Relaxed structures: amorphous SiO2/HfO2 with an oxide layer of 75% Pa and 25% Li

Each slab has the added oxide between SiO2 below and HfO2 above. Learned potentials melted, quenched and relaxed it. DFT then relaxed only its middle, for up to 12 steps.

A slab (Hf24Li2O112Pa6Si24), relaxed in r2SCAN:
168
Lattice="10.5 0 0 0 10.5 0 0 0 29" pbc="T T F"
O 0.84 8.941 5.107
O 9.098 7.178 5.349
O 5.346 7.885 5.426
O 3.725 9.862 5.37
O 8.989 4.465 5.612
O 6.382 10.398 5.561
O 1.665 0.791 5.674
O 8.192 1.866 5.766
O 2.261 3.598 5.838
O 4.191 5.452 5.802
O 6.791 5.821 5.827
Si 2.143 9.735 5.811
Si 9.937 8.491 5.886
Si 5.168 9.394 5.994
O 8.937 9.77 5.976
Si 8.383 5.905 6.096
Si 5.375 6.476 6.224
Si 7.77 0.373 6.275
Si 1.586 2.216 6.436
Si 9.028 3.075 6.463
O 0.037 2.566 6.642
Si 2.922 4.879 6.63
O 1.899 6.135 6.869
O 2.336 8.826 7.172
O 10.449 7.977 7.34
Si 1.474 7.513 7.649
O 5.347 9.317 7.622
O 8.534 5.994 7.721
O 2.355 1.893 7.822
O 5.153 6.781 7.822
O 7.542 0.557 7.87
O 8.458 3.424 7.961
O 3.437 4.273 8.061
Si 5.214 8.133 8.737
Si 8.52 4.809 8.832
Si 2.932 2.97 8.876
O 1.702 7.261 9.215
Si 8.062 1.068 9.334
O 10.065 4.948 9.422
O 9.573 1.679 9.477
O 4.179 2.372 9.741
O 6.57 8.142 9.655
O 3.994 8.371 9.741
O 1.563 3.177 9.763
O 6.812 1.852 9.993
O 8.207 10.168 10.202
O 7.895 4.716 10.332
Si 0.336 2.276 10.386
Si 2.599 7.839 10.433
Si 7.382 8.957 10.735
Si 5.404 2.087 10.806
Si 9.498 4.693 10.926
O 1.099 1.021 10.996
O 1.756 9.019 11.126
O 3.024 6.631 11.426
O 10.065 3.274 11.454
O 5.127 0.72 11.704
O 5.557 3.318 11.825
O 9.723 5.925 11.889
Si 1.437 10.335 12.043
O 7.555 8.528 12.188
O 5.361 7.091 12.732
O 2.802 0.134 12.831
Si 3.814 6.573 12.861
O 0.178 10.362 13.064
Si 4.351 0.441 13.155
Si 10.068 6.531 13.331
O 0.413 7.877 13.345
O 3.874 5.104 13.549
O 3.096 7.678 13.792
Pa 5.501 3.686 13.95
O 4.979 9.672 13.987
O 4.329 1.8 14.055
O 8.699 7.001 14.077
O 7.047 2.153 14.223
O 0.336 5.415 14.206
Pa 6.58 8.024 14.21
O 6.672 5.458 14.523
O 7.913 9.712 14.643
Pa 10.058 9.251 14.774
O 1.608 9.605 15.361
Pa 3.162 8.402 15.743
Si 0.874 5.685 15.754
O 2.364 6.27 15.912
Pa 7.68 1.403 16.014
Li 4.286 1.841 16.034
O 4.92 7.357 16.005
O 5.059 3.657 16.081
Li 3.995 5.392 16.087
Pa 8.184 5.569 16.098
O 9.76 0.331 16.159
O 8.107 3.538 16.152
O 7.45 7.453 16.195
O 10.429 6.982 16.261
O 5.855 0.48 16.353
O 0.403 4.284 16.396
O 4.032 9.054 17.829
O 6.681 5.471 17.934
O 4.122 1.949 18.001
O 9.309 1.995 18.021
O 4.168 5.5 18.032
O 1.381 8.94 18.017
O 1.325 1.971 18.106
O 6.702 2.029 18.089
O 9.267 5.545 18.071
O 9.364 8.985 18.094
Hf 10.497 0.266 18.319
Hf 5.257 3.724 18.265
Hf 5.358 7.276 18.279
O 6.538 9.015 18.25
Hf 5.344 0.243 18.396
Hf 0.137 3.714 18.356
O 1.295 5.566 18.364
Hf 0.05 7.29 18.468
Hf 2.703 1.972 19.586
Hf 2.784 5.515 19.639
Hf 7.927 5.482 19.647
Hf 2.674 9.023 19.591
Hf 7.994 8.999 19.634
Hf 8.008 2.051 19.657
O 3.88 7.325 19.705
O 3.842 0.21 19.818
O 9.104 0.273 19.825
O 3.85 3.722 19.762
O 9.125 3.775 19.834
O 9.086 7.236 19.909
O 1.294 0.213 20.016
O 6.548 3.786 20.002
O 6.543 7.15 20.006
O 6.579 0.328 20.066
O 1.354 3.691 20.064
O 1.339 7.364 20.112
O 2.466 2.004 21.742
O 7.714 2.015 21.734
O 2.468 5.51 21.741
O 7.718 5.501 21.733
O 2.464 9.006 21.741
O 7.712 9.002 21.733
O 5.188 2.008 21.928
O 10.44 2.008 21.928
O 5.191 5.506 21.926
O 10.443 5.509 21.933
O 5.187 9.008 21.929
O 10.438 9.008 21.927
Hf 1.057 0.257 22.224
Hf 6.304 0.258 22.216
Hf 1.06 3.757 22.224
Hf 6.311 3.757 22.219
Hf 1.059 7.258 22.226
Hf 6.306 7.257 22.216
Hf 3.725 2.006 23.324
Hf 8.973 2.007 23.317
Hf 3.728 5.505 23.322
Hf 8.972 5.505 23.32
Hf 3.722 9.005 23.325
Hf 8.971 9.005 23.317
O 2.431 0.256 23.696
O 4.874 0.257 23.748
O 7.681 0.258 23.682
O 10.121 0.257 23.746
O 2.437 3.759 23.694
O 4.878 3.756 23.747
O 7.684 3.759 23.695
O 10.125 3.755 23.748
O 2.434 7.259 23.697
O 4.876 7.256 23.745
O 7.682 7.254 23.686
O 10.123 7.258 23.749

A slab (Hf24Li2O112Pa6Si24), relaxed in r2SCAN:
168
Lattice="10.5 0 0 0 10.5 0 0 0 29" pbc="T T F"
O 9.739 0.756 5.169
O 1.187 9.284 5.298
O 9.006 8.667 5.497
O 8.738 3.546 5.596
O 8.251 6.157 5.58
Si 10.173 9.781 5.755
O 3.973 8.956 5.898
O 6.047 0.08 6.014
O 2.245 6.961 5.955
Si 9.345 2.083 6.079
O 5.645 2.652 6.105
O 3.972 4.904 6.104
O 6.487 8.022 6.167
Si 2.411 8.58 6.17
Si 8.047 7.609 6.294
Si 8.325 4.835 6.517
O 3.032 2.526 6.623
Si 5.438 9.182 6.573
O 0.265 2.458 6.745
Si 4.377 3.445 6.737
Si 6.451 1.424 6.817
O 8.058 1.578 6.94
Si 2.793 5.747 6.884
Si 1.647 2.975 7.378
O 1.712 4.614 7.355
O 6.914 4.845 7.364
O 10.213 9.863 7.376
O 9.506 5.06 7.63
O 2.159 9.079 7.706
O 8.411 7.379 7.902
O 3.34 6.514 8.196
O 5.422 9.258 8.216
O 4.755 3.789 8.297
O 0.404 7.352 8.299
Si 0.667 8.96 8.32
O 5.941 1.275 8.35
Si 9.608 6.411 8.528
Si 6.05 4.673 8.745
O 1.731 2.239 8.807
Si 5.778 10.472 9.229
O 5.677 6.134 9.309
Li 6.81 7.93 9.28
O 6.929 3.721 9.662
Si 4.141 6.679 9.663
O 7.17 9.898 9.844
O 0.548 9.409 9.858
O 9.276 5.92 10.034
O 4.676 0.125 10.372
Si 1.302 2.518 10.361
O 4.611 8.07 10.377
O 0.311 3.819 10.475
O 0.331 1.309 10.805
O 3.453 5.797 10.807
O 2.733 2.591 11.116
O 7.266 1.513 11.233
Si 6.946 3.093 11.155
Si 9.618 4.715 11.152
Si 0.097 10.262 11.179
Si 4.717 9.359 11.446
Si 7.483 10.419 11.44
O 9.017 9.882 11.508
O 5.426 3.305 11.714
O 8.283 3.892 11.679
O 6.245 9.557 12.128
Si 3.894 2.874 12.246
O 10.165 5.426 12.442
O 3.49 9.368 12.401
Si 3.368 5.836 12.472
O 0.784 9.947 12.579
O 1.976 6.58 12.807
O 3.319 4.241 12.952
O 4.042 1.637 13.242
O 4.642 6.33 13.292
Si 0.556 6.226 13.543
O 8.286 0.673 13.658
O 10.178 7.52 13.927
Pa 2.671 0.07 14.098
O 1.313 1.82 14.086
Pa 9.722 9.579 14.334
O 0.865 5.219 14.754
O 4.395 9.191 14.912
O 6.156 3.422 15.119
O 7.794 8.763 15.053
O 1.129 9.513 15.094
Pa 7.902 2.032 15.32
O 9.543 3.273 15.349
Pa 4.75 5.065 15.251
Pa 1.188 3.272 15.58
O 3.266 3.522 15.661
Li 4.63 2.03 15.822
Pa 5.987 8.781 15.93
O 9.544 0.579 15.966
O 6.397 0.651 16.024
O 3.058 0.858 16.003
O 3.279 6.215 15.988
O 6.23 6.494 15.995
O 1.126 2.102 17.599
O 8.05 2.122 17.623
O 1.085 4.726 17.669
O 4.815 4.802 17.717
O 4.693 2.028 17.837
O 1.124 7.263 17.814
O 4.745 7.379 17.843
O 8.238 7.351 17.782
O 4.825 9.959 17.784
O 8.211 4.853 17.872
O 1.14 10.113 17.926
O 8.087 10.07 17.94
Hf 2.898 0.848 18.032
Hf 9.896 0.76 18.046
Hf 2.919 6.213 18.001
Hf 6.509 6.138 18.133
Hf 6.393 0.874 18.213
Hf 9.911 6.154 18.204
Hf 1.151 3.464 19.293
Hf 4.66 3.486 19.302
Hf 8.158 3.474 19.327
O 9.888 2.323 19.422
Hf 1.181 8.695 19.35
Hf 4.683 8.705 19.396
Hf 8.191 8.696 19.393
O 2.855 2.348 19.474
O 2.924 7.594 19.544
O 6.445 2.363 19.613
O 6.471 7.573 19.61
O 2.924 4.872 19.668
O 9.932 7.553 19.661
O 2.995 10.111 19.747
O 6.408 4.864 19.786
O 9.967 4.866 19.794
O 6.388 10.114 19.847
O 9.898 10.093 19.786
O 1.158 3.718 21.466
O 4.683 3.719 21.468
O 8.171 3.716 21.472
O 1.173 8.969 21.464
O 4.693 8.97 21.462
O 8.183 8.967 21.467
O 1.174 0.996 21.657
O 4.678 0.998 21.655
O 8.177 0.998 21.664
O 1.175 6.244 21.664
O 4.681 6.245 21.665
O 8.177 6.247 21.67
Hf 2.926 5.138 21.949
Hf 2.927 10.387 21.942
Hf 6.429 10.383 21.945
Hf 9.925 10.382 21.948
Hf 6.429 5.132 21.958
Hf 9.923 5.131 21.955
Hf 1.17 2.469 23.049
Hf 4.675 2.468 23.05
Hf 4.684 7.723 23.049
Hf 8.173 2.469 23.057
Hf 1.179 7.721 23.05
Hf 8.181 7.723 23.056
O 2.917 3.768 23.416
O 6.423 3.766 23.434
O 9.916 3.766 23.433
O 2.934 9.021 23.413
O 6.434 9.019 23.425
O 9.93 9.018 23.427
O 2.924 1.328 23.467
O 6.42 1.323 23.473
O 9.926 1.323 23.475
O 2.93 6.581 23.473
O 6.428 6.577 23.481
O 9.932 6.576 23.479

A slab (Hf24Li2O112Pa6Si24), relaxed in r2SCAN:
168
Lattice="10.5 0 0 0 10.5 0 0 0 29" pbc="T T F"
O 0.157 7.94 5.242
O 8.508 2.124 5.274
O 2.84 7.321 5.324
O 8 7.351 5.285
O 0.565 1.267 5.428
O 2.162 9.77 5.438
O 5.884 2.443 5.513
O 5.411 6.386 5.489
O 3.276 1.653 5.645
O 7.429 4.682 5.642
O 9.048 9.944 5.64
Si 1.643 8.293 5.821
Si 9.534 1 5.907
Si 7.337 3.072 5.947
Si 9.2 8.319 5.891
Si 6.974 6.236 5.96
Si 1.981 0.748 6.054
Si 3.934 6.487 6.183
O 3.195 5.057 6.408
Si 4.66 1.943 6.463
O 4.979 0.571 7.279
O 1.437 8.235 7.418
O 9.583 1.3 7.51
O 9.196 7.953 7.494
O 7.467 2.858 7.555
O 4.41 3.12 7.553
O 7.012 6.582 7.562
O 4.149 7.168 7.625
O 1.915 0.639 7.699
Si 3.121 4.091 7.696
O 1.792 3.168 7.828
O 7.395 0.229 8.126
Si 8.22 1.629 8.314
Si 5.835 0.018 8.532
Si 8.152 7.243 8.522
O 5.484 8.95 8.685
Si 1.863 1.843 8.791
Si 1.628 7.81 8.941
O 1.075 6.273 8.967
Si 4.55 7.702 9.075
O 3.206 4.765 9.152
O 8.924 6.019 9.196
O 3.067 8.079 9.602
O 3.231 2.149 9.664
O 7.781 8.265 9.7
O 8.505 2.126 9.841
Si 10.354 5.736 9.872
O 0.672 8.685 9.938
O 5.552 0.582 10.023
O 10.269 4.125 9.962
O 5.287 6.619 10.039
O 0.876 1.478 10.062
Li 10.216 10.362 10.178
Si 3.292 3.641 10.345
Si 9.142 3.304 10.801
O 4.617 4.11 11.078
O 2.004 3.596 11.331
O 0.008 6.53 11.288
Si 7.917 8.479 11.32
Si 4.808 5.73 11.351
O 8.139 4.342 11.502
Si 0.281 8.132 11.475
Si 5.446 10.398 11.548
Si 1.148 2.228 11.595
O 9.43 9.058 11.572
O 4.282 9.318 11.808
O 6.87 9.592 11.76
O 10.055 2.558 11.943
O 3.515 6.432 11.945
O 7.963 7.038 12.023
O 5.992 5.569 12.421
Si 7.59 5.538 12.497
O 5.277 1.167 12.551
O 1.342 8.466 12.59
O 1.751 1.44 12.816
Pa 3.326 8.053 13.413
O 9.168 0.284 13.791
O 7.909 5.248 14.028
O 5.147 7.454 13.985
Pa 4.054 1.862 14.169
O 4.853 3.827 14.295
Pa 10.065 1.721 14.505
O 2.496 6.212 14.495
O 3.691 10.147 14.527
O 0.063 3.957 14.816
O 2.561 2.747 15.241
Pa 5.53 5.659 15.28
O 8.379 2.495 15.674
Pa 1.842 4.804 15.848
O 5.445 1.221 15.885
Pa 8.871 4.888 16.077
O 7.107 6.752 16.134
O 10.447 6.261 16.241
O 0.316 1.09 16.322
O 4.012 7.855 16.316
O 6.772 4.21 16.417
Hf 4.551 9.762 16.361
O 3.884 5.253 16.607
Hf 6.819 2.254 17.176
O 10.237 3.951 17.525
O 3.258 0.02 17.567
O 5.943 9.011 17.684
O 1.824 5.673 17.895
O 5.187 3.245 18.034
Hf 0.108 1.902 18.088
O 2.064 2.821 18.107
Hf 3.559 6.894 18.119
Hf 7.283 7.506 18.122
O 1.862 8.145 18.051
O 9.094 8.314 18.065
O 8.466 5.728 18.283
O 8.544 2.281 18.358
Hf 0.133 7.079 18.396
O 5.632 6.239 18.524
O 5.852 0.931 18.605
Hf 3.843 1.774 18.579
O 0.54 0.322 19.163
Hf 9.032 4.177 19.509
Hf 2.002 9.572 19.525
Hf 1.84 4.371 19.566
Hf 5.298 4.537 19.591
Hf 5.422 9.713 19.616
O 3.49 5.588 19.727
O 3.866 8.332 19.739
Li 9.407 9.508 19.731
O 0.139 5.563 19.782
O 3.645 0.397 20.02
O 0.197 3.006 20.025
O 7.129 3.731 20.021
O 7.002 8.407 19.991
O 3.696 3.137 20.097
O 0.393 8.291 20.072
O 1.95 4.296 21.695
O 5.447 4.303 21.692
O 8.949 4.297 21.69
O 1.951 9.544 21.694
O 8.946 9.548 21.691
O 5.449 9.552 21.69
O 1.948 1.767 21.886
O 5.448 1.775 21.884
O 8.949 1.77 21.886
O 1.948 7.017 21.888
O 5.448 7.025 21.891
O 8.949 7.02 21.881
Hf 0.199 2.884 22.176
Hf 3.697 2.888 22.176
Hf 7.199 2.888 22.173
Hf 0.199 8.133 22.173
Hf 3.697 8.136 22.178
Hf 7.199 8.138 22.174
Hf 1.948 0.298 23.278
Hf 5.448 0.301 23.274
Hf 8.947 0.299 23.276
Hf 1.948 5.547 23.279
Hf 8.948 5.55 23.273
Hf 5.448 5.551 23.279
O 0.198 4.254 23.647
O 7.199 4.256 23.647
O 0.197 9.504 23.645
O 7.198 9.506 23.649
O 0.198 1.445 23.705
O 3.697 1.447 23.702
O 7.197 1.449 23.699
O 3.699 4.255 23.651
O 0.195 6.696 23.702
O 3.696 6.697 23.706
O 7.201 6.698 23.701
O 3.699 9.505 23.651

A slab (Hf24Li2O112Pa6Si24), relaxed in r2SCAN:
168
Lattice="10.5 0 0 0 10.5 0 0 0 30" pbc="T T F"
O 2.934 7.616 5.457
O 2.021 5.082 5.61
O 2.283 10.496 5.825
O 10.009 3.853 5.976
O 4.697 5.555 6.015
Si 3.159 6.142 6.141
O 1.854 2.555 6.23
O 7.084 4.106 6.231
Si 2.674 8.983 6.339
Si 1.091 3.98 6.409
O 6.705 0.15 6.589
Si 2.622 1.268 6.809
O 4.266 1.364 6.796
Si 8.585 3.684 6.822
O 9.384 10.019 6.786
Si 6.032 5.204 6.905
O 4.204 9.258 6.916
Si 5.177 0.056 7.196
O 8.49 2.088 7.166
O 6.965 6.523 7.158
O 1.292 8.655 7.17
Si 8.154 0.487 7.317
O 9.471 7.399 7.389
Si 10.236 8.835 7.581
O 2.877 6.383 7.728
O 1.141 4.42 7.975
O 8.774 4.814 8.002
Si 8.352 6.4 8.021
O 2.164 1.002 8.368
O 5.543 4.683 8.379
Si 2.068 5.465 8.791
O 5.476 10.496 8.759
O 8.065 0.122 8.895
O 10.206 9.215 9.162
Si 4.084 0.932 9.338
O 4.567 2.457 9.418
Si 4.704 4.071 9.634
O 3.202 4.635 9.604
O 8.094 6.681 9.562
O 1.134 6.098 9.961
Si 9.078 10.006 10
Li 0.894 2.004 10.128
O 8.993 3.382 10.427
O 9.928 0.656 10.71
O 3.698 0.362 10.757
Pa 8.073 4.933 10.822
O 5.551 4.48 10.952
O 8.274 9.093 11.034
O 5.622 9.211 11.336
Si 0.873 6.134 11.597
O 1.184 2.012 11.945
O 9.765 5.908 11.924
O 6.872 6.953 11.906
Si 7.01 8.594 11.908
Si 4.556 10.234 12.004
Si 0.016 1.016 12.22
O 3.926 6.762 12.185
O 1.35 7.537 12.212
O 1.633 4.903 12.376
O 5.379 0.851 12.855
O 9.118 1.529 12.976
O 7.373 4.709 12.999
Pa 5.376 5.705 13.009
O 3.513 9.572 12.994
O 0.371 10.113 13.005
O 7.167 9.047 13.433
Hf 2.803 7.863 13.532
O 3.836 4.455 13.87
Si 2.222 4.707 13.875
O 9.656 4.006 14.036
O 9.585 7.943 14.21
Si 0.007 9.33 14.349
Si 5.528 1.157 14.441
Pa 8.922 5.825 14.384
Pa 8.263 2.397 14.613
O 5.962 2.708 14.559
O 1.941 6.181 14.606
O 4.55 7.185 14.631
O 1.669 3.554 14.857
O 1.377 8.737 15.044
O 6.866 0.479 15.136
O 7.172 6.901 15.105
O 4.14 0.798 15.202
O 9.468 10.199 15.24
Hf 7.824 8.992 15.303
Li 4.519 3.739 15.648
O 7.715 4.332 15.591
O 9.601 2.317 16.203
O 10.402 5.486 16.165
Hf 5.269 7.277 16.522
Si 3.396 1.233 16.555
O 1.765 1.288 16.581
O 5.464 5.177 16.683
Pa 1.229 7.013 16.686
Pa 0.847 3.274 16.761
O 9.081 7.939 16.878
O 3.473 8.145 16.916
Si 6.932 4.525 17.001
O 6.53 8.859 16.963
O 3.761 2.728 17.09
O 2.397 5.315 17.115
O 7.014 3.105 17.732
O 7.816 5.629 17.754
O 3.941 0.377 17.854
Si 8.697 6.928 18.096
O 9.951 3.311 18.648
O 10.17 6.514 18.631
O 2.018 7.269 18.739
O 1.957 3.488 18.778
O 4.834 6.782 18.774
Hf 3.404 5.29 18.895
Hf 3.351 9.004 18.856
Hf 7.462 9.765 18.942
O 9.164 0.307 18.955
Hf 3.333 1.95 19.181
O 7.678 7.647 19.159
O 1.95 10.404 19.238
Hf 8.142 2.496 19.273
O 5.273 9.313 19.616
O 6.779 1.026 19.687
O 4.482 3.763 19.658
O 10.461 8.726 20.335
Hf 0.275 0.131 20.38
Hf 0.581 3.616 20.373
Hf 0.71 6.957 20.413
O 7.45 3.975 20.5
O 2.208 5.299 20.53
Hf 5.911 7.521 20.461
O 1.801 1.913 20.687
O 3.035 8.303 20.741
O 4.35 1.476 20.806
O 9.622 1.991 20.87
O 7.351 9.269 20.901
O 10.036 5.273 20.984
Hf 5.663 3.788 21.444
O 4.918 5.845 21.504
Hf 5.806 0.151 21.566
O 7.27 6.945 21.939
O 6.571 2.116 22.175
O 5.238 8.525 22.218
O 1.711 10.334 22.217
O 1.346 3.689 22.342
O 9.722 10.309 22.34
O 1.565 6.949 22.357
Hf 2.923 1.697 22.479
Hf 8.528 1.554 22.631
O 3.971 3.516 22.631
Hf 8.561 5.377 22.596
O 9.608 7.167 22.594
Hf 2.865 5.31 22.656
Hf 3.154 8.734 22.665
O 9.217 3.473 22.835
O 4.149 0.158 22.903
Hf 8.224 8.677 23.002
O 7.221 10.47 22.999
O 6.652 4.89 23.376
Hf 5.779 6.754 23.455
O 3.784 6.9 23.717
Hf 0.529 10.407 23.929
Hf 0.354 3.522 24.036
O 1.742 1.739 24.142
Hf 0.468 7.06 24.055
O 9.738 1.557 24.323
O 1.823 8.785 24.295
O 1.734 5.164 24.364
O 9.758 5.348 24.376
O 7.054 7.88 24.407
O 9.796 8.817 24.48

A slab (Hf24Li2O112Pa6Si24), relaxed in r2SCAN:
168
Lattice="10.5 0 0 0 10.5 0 0 0 29" pbc="T T F"
O 0.076 7.246 5.014
O 2.615 6.814 5.19
O 7.717 6.801 5.543
O 3.907 4.44 5.594
O 5.443 2.107 5.68
O 6.523 4.466 5.731
O 1.752 9.341 5.655
O 3.986 0.092 5.84
O 5.176 6.732 5.832
Si 1.427 7.761 5.765
Si 9.23 7.217 5.943
Si 3.738 6.014 6.022
O 6.92 10.473 6.026
O 9.103 8.836 6.128
Si 5.208 3.607 6.157
Si 6.545 5.991 6.299
Si 5.449 0.635 6.36
Si 2.524 10.424 6.587
O 1.488 1.186 6.813
Si 8.323 10.082 6.796
O 9.348 0.839 6.998
O 10.342 3.313 7.027
O 9.539 5.99 6.987
O 1.266 7.563 7.382
Si 0.108 1.765 7.508
O 3.376 6.123 7.607
O 5.057 3.62 7.774
Si 10.142 4.735 7.808
O 6.45 5.825 7.95
O 5.37 0.556 7.979
O 2.964 9.984 8.106
O 7.96 9.428 8.223
O 1.083 5.178 8.418
Si 2.001 6.512 8.378
Si 5.653 4.68 8.837
Si 4.172 0.146 8.985
O 0.512 1.615 9.077
O 9.239 4.398 9.123
O 6.743 3.793 9.617
O 3.207 1.254 9.724
Si 8.345 8.976 9.737
O 1.856 7.283 9.793
O 9.789 8.201 9.788
O 4.713 5.217 10.014
Si 1.628 0.985 10.108
O 7.008 8.114 10.135
O 4.944 9.873 10.132
Si 8.222 3.72 10.211
O 1.298 9.9 10.303
O 8.56 2.156 10.463
Si 0.796 8.362 10.486
Si 5.636 8.636 10.846
O 8.465 10.152 10.838
O 4.431 7.53 10.901
Si 4.771 6.032 11.408
O 1.461 1.77 11.501
Si 8.396 1.047 11.64
O 8.348 4.482 11.607
Li 10.234 5.149 11.634
O 0.737 7.944 12.031
O 6.082 6.352 12.361
O 6.016 9 12.374
O 7.068 1.226 12.529
O 3.898 5.153 12.455
O 9.653 1.227 12.704
Si 0.541 2.143 12.762
O 0.072 3.661 12.79
O 9.507 6.039 13.2
Si 6.039 7.691 13.34
O 6.175 3.741 13.398
Si 4.627 4.268 13.621
O 3.934 2.806 13.681
Pa 8.548 4.313 13.858
Hf 5.994 1.789 14.114
Pa 0.11 7.551 14.106
O 9.412 9.375 14.105
O 1.223 1.639 14.169
O 7.355 7.64 14.229
O 4.702 7.794 14.252
O 4.494 0.598 14.734
O 1.798 6.39 14.815
O 4.511 4.992 15.072
O 1.152 9.069 15.098
O 7.748 1.818 15.228
Li 4.608 9.421 15.319
Pa 10.358 0.185 15.361
O 9.811 3.945 15.491
O 7.405 5.045 15.464
Pa 3.189 1.986 15.668
O 9.421 6.713 15.948
Pa 3.528 6.847 15.864
O 5.393 2.747 15.96
Pa 7.505 7.746 16.338
O 6.14 9.343 16.402
O 1.805 0.628 16.525
O 2.51 3.619 16.707
O 3.307 8.757 16.678
O 9.124 9.345 16.731
O 5.597 6.578 16.767
Si 8.018 1.965 16.852
Hf 5.922 4.45 16.927
O 9.546 1.442 17.039
Hf 9.395 4.914 17.167
O 7.766 3.459 17.438
O 7.316 0.89 17.848
O 4.047 0.934 17.872
O 3.369 6.026 17.926
O 0.497 5.972 17.997
O 7.832 6.08 17.954
Hf 2.485 9.947 18.228
Hf 5.711 10.173 18.279
Hf 1.947 4.541 18.411
O 0.118 3.489 18.474
O 0.535 0.011 18.557
O 5.003 3.63 18.576
Hf 9.017 10.164 18.605
O 7.208 8.813 18.72
O 4.375 8.937 19.084
O 2.001 8.264 19.232
Hf 0.612 1.828 19.633
Hf 4.182 2.139 19.637
Hf 3.873 7.108 19.612
O 9.446 8.422 19.575
O 2.356 3.125 19.716
Hf 0.442 7.115 19.692
Hf 7.657 7.077 19.714
O 2.437 0.695 20.021
O 5.749 6.364 20.041
O 5.611 0.752 20.053
O 9.329 0.968 20.125
O 2.2 5.87 20.159
O 9.272 5.925 20.188
O 0.533 1.966 21.791
O 4.024 1.965 21.791
O 7.53 1.961 21.789
O 0.536 7.213 21.772
O 4.019 7.213 21.773
O 7.53 7.207 21.77
O 0.531 4.683 21.984
O 4.031 4.684 21.984
O 7.531 4.678 21.975
O 0.534 9.937 21.974
O 4.03 9.938 21.974
O 7.532 9.933 21.967
Hf 2.281 0.556 22.271
Hf 5.782 0.551 22.266
Hf 9.283 0.55 22.267
Hf 2.281 5.801 22.262
Hf 5.782 5.795 22.258
Hf 9.281 5.794 22.258
Hf 0.531 3.214 23.378
Hf 4.031 3.214 23.378
Hf 7.531 3.212 23.374
Hf 0.533 8.461 23.358
Hf 4.03 8.462 23.359
Hf 7.532 8.459 23.354
O 5.782 1.915 23.744
O 9.281 1.913 23.746
O 2.28 7.168 23.737
O 5.78 7.166 23.724
O 9.283 7.163 23.726
O 2.28 1.918 23.754
O 2.281 4.363 23.797
O 5.784 4.36 23.796
O 9.278 4.359 23.796
O 2.282 9.611 23.79
O 5.783 9.607 23.785
O 9.28 9.604 23.784
